Relaxed surfaces of MgGa2Te4 (I-4)

Miller indices refer to the conventional cell with roughly a = 6.1 Å, c = 11.8 Å. A slab's termination, or an adsorbate's site, needn't be the most stable one. Unless it was free, the lattice is the bulk crystal's, which may come from another functional.

A (101) slab (6 Ga, 3 Mg and 12 Te atoms), relaxed in r2SCAN+rVV10 with the first 7 atoms held:
21
Lattice="6.1684 0 0 -3.0842 6.6314 0 0 0 29.3237" pbc="T T F"
Te 1.534 5.968 12.621
Mg 3.084 3.763 13.362
Te 1.402 1.619 13.986
Ga 0 6.361 14.727
Te -1.534 4.403 15.598
Ga 0 2.328 16.092
Te 4.766 0.192 16.703
Te 4.374 2.122 7.005
Mg 5.825 0.321 8.344
Te 1.433 4.514 8.527
Ga 3.179 2.625 9.174
Te 1.622 0.709 10.245
Ga -0.018 5.186 10.592
Te -1.402 3.081 11.275
Te 1.518 3.091 18.129
Mg 3.144 0.963 18.815
Te -1.549 5.348 19.385
Ga 0.06 3.398 20.271
Ga 2.759 5.855 21.03
Te 4.629 1.496 21.191
Te 1.549 4.036 22.309

A (100) slab (8 Ga, 4 Mg and 16 Te atoms), relaxed in r2SCAN+rVV10:
28
Lattice="6.1684 0 0 0 11.7411 0 0 0 26.936" pbc="T T F"
Te 4.366 1.339 6.981
Te 1.594 4.48 7.244
Ga 3.116 2.84 8.577
Mg 5.803 0.485 9.047
Ga 0.357 5.405 9.216
Te 1.478 7.534 10.193
Te 4.635 4.207 10.393
Te 4.516 10.134 10.383
Te 1.623 1.682 10.514
Mg 3.078 5.95 11.908
Ga 3.047 11.721 11.898
Ga 6.157 8.825 11.978
Te 4.612 1.586 13.306
Te 1.401 4.287 13.443
Te 1.683 10.158 13.493
Te 4.64 7.457 13.63
Mg 0.006 0.079 15.028
Ga 3.095 2.955 14.958
Ga 0.037 5.85 15.038
Te 1.461 7.553 16.422
Te 4.618 10.077 16.543
Te 4.736 4.264 16.553
Te 1.606 1.663 16.743
Ga 2.727 11.275 17.72
Mg 3.449 6.356 17.889
Ga 6.136 8.71 18.359
Te 1.49 10.351 19.692
Te 4.887 7.21 19.955

A (101) slab (6 Ga, 3 Mg and 12 Te atoms), relaxed in r2SCAN+rVV10 with the first 9 atoms held:
21
Lattice="6.1684 0 0 -3.0842 6.6314 0 0 0 30.0774" pbc="T T F"
Mg 3.084 3.763 11.996
Te 1.402 1.619 12.621
Ga 0 6.361 13.361
Te -1.534 4.403 14.232
Ga 0 2.328 14.726
Te 4.766 0.192 15.337
Te 1.534 3.099 16.716
Mg 3.084 0.894 17.457
Te -1.682 5.382 18.081
Te 1.583 4.61 7.295
Te 1.442 0.48 8.414
Ga 2.681 2.669 8.502
Ga -0.064 5.215 9.206
Te -1.357 2.993 9.949
Te 1.485 5.939 11.27
Ga 0.102 3.61 18.84
Te 4.721 1.502 19.624
Ga 3.265 6.058 20.283
Te 1.58 4.091 20.948
Mg 0.307 6.487 21.513
Te 1.007 0.123 22.606

A (103) slab (8 Ga, 4 Mg and 16 Te atoms), relaxed in r2SCAN+rVV10 with the first 11 atoms held:
28
Lattice="6.1684 0 0 -3.0842 10.9578 0 0 0 26.8776" pbc="T T F"
Ga 3.084 3.686 11
Te 1.55 5.731 11.606
Ga 3.084 7.863 11.826
Te 1.402 9.87 12.125
Mg 0 1.082 12.652
Te 4.619 3.363 13.108
Te -1.402 7.279 13.769
Ga 0 9.435 14.304
Te 1.55 0.523 14.91
Ga 3.084 2.654 15.131
Te 1.402 4.661 15.43
Te 1.562 6.782 7.016
Te 4.744 0.052 7.649
Ga 2.638 8.696 8.168
Te 4.481 4.053 8.748
Ga -0.31 1.874 8.993
Mg 0.07 6.247 9.251
Te -1.54 8.565 9.813
Te 1.753 1.441 10.458
Mg 3.088 6.775 16
Te 1.576 9.126 16.393
Te 4.785 2.112 17.052
Ga 0.107 4.25 17.729
Ga -0.384 8.58 18.018
Te -1.54 6.289 18.267
Mg 2.648 1.743 18.814
Te -1.547 10.277 19.374
Te 1.379 3.86 19.865

A (211) slab (8 Ga, 4 Mg and 16 Te atoms), relaxed in r2SCAN+rVV10 with the first 10 atoms held:
28
Lattice="7.3135 0 0 -0.4902 11.373 0 0 0 24.883" pbc="T T F"
Te 6.058 3.253 10.759
Ga 6.823 9.7 11.188
Te 4.295 10.319 11.546
Ga 5.768 5.63 11.86
Te 3.346 6.545 12.352
Mg 4.712 1.561 12.531
Te 2.059 2.405 12.781
Te 0.856 9.72 13.445
Ga 2.111 4.794 13.874
Te 6.896 5.412 14.231
Te 4.645 0.739 7.552
Te 3.361 8.272 7.863
Te 2.179 4.055 8.325
Mg 5.675 9.715 8.44
Ga 4.238 2.885 8.968
Ga 2.905 10.454 9.179
Te 0.48 11.358 9.419
Mg 2.393 6.4 9.736
Te 6.937 7.293 10.085
Ga 1.059 0.725 14.567
Te 5.933 1.644 15.097
Mg 6.966 8.011 15.36
Te 4.263 8.727 15.476
Ga 3.84 11.177 15.947
Te 3.277 4.684 16.197
Ga 2.623 7.069 16.732
Te 2.188 0.713 16.897
Te 0.644 7.945 17.896

A (102) slab (10 Ga, 5 Mg and 20 Te atoms), relaxed in r2SCAN+rVV10 with the first 7 atoms held:
35
Lattice="6.1684 0 0 0 17.0308 0 0 0 23.1289" pbc="T T F"
Te 1.682 3.641 11.413
Te 1.402 12.145 11.423
Ga 3.084 5.86 11.519
Ga 3.084 10.118 11.519
Mg 3.084 14.376 11.519
Te 1.534 16.702 11.524
Te 1.55 7.984 11.716
Te 1.753 12.438 6.69
Te 1.145 3.948 6.992
Te 1.523 8.186 7.007
Te 1.448 16.553 7.189
Mg 2.714 1.961 7.784
Ga 2.629 10.259 7.756
Ga 2.808 14.426 7.789
Ga 0.057 3.915 9.285
Te 4.44 5.852 9.266
Mg 0.028 8.052 9.295
Te 4.866 14.303 9.317
Te 4.607 10.455 9.402
Ga 6.124 16.627 9.413
Te 4.67 1.723 9.677
Te 4.593 1.403 13.445
Te 4.757 9.959 13.529
Mg 0.006 3.673 13.644
Te 4.691 6.019 13.639
Ga 0.047 12.186 13.746
Ga 0.011 16.257 13.666
Te 4.548 14.254 13.897
Ga 2.716 1.364 15.137
Mg 2.611 9.893 15.298
Ga 2.794 5.804 15.35
Te 1.499 16.304 15.8
Te 1.298 12.137 15.936
Te 1.615 3.552 15.993
Te 1.685 7.626 16.555

A (110) slab (8 Ga, 4 Mg and 16 Te atoms), relaxed in r2SCAN+rVV10 with the first 14 atoms held:
28
Lattice="7.3135 0 0 -2.111 7.0022 0 0 0 29.7834" pbc="T T F"
Te 0.073 2.793 11.522
Mg 0 0 11.615
Ga 2.601 3.501 11.615
Te 2.55 6.127 11.708
Te 3.836 2.468 13.692
Ga -1.056 3.501 13.796
Te -0.765 6.119 13.9
Te 2.674 6.294 15.883
Ga 0 0 15.977
Mg 2.601 3.501 15.977
Te -0.052 2.625 16.07
Te -0.877 5.969 18.053
Ga 3.657 0 18.158
Te 3.947 2.617 18.262
Te 0.035 2.475 6.427
Te 2.568 6.318 7.133
Ga 7.012 0.39 7.728
Mg 2.092 3.612 7.743
Te -0.962 5.913 9.26
Te 3.929 2.609 9.492
Ga 1.467 6.997 9.472
Te 0.098 2.712 20.113
Ga 2.594 3.489 20.385
Te 2.556 6.123 20.405
Mg -2.062 6.947 20.478
Ga 5.908 3.824 21.948
Te 3.758 2.555 22.49
Te -0.845 6.095 22.774
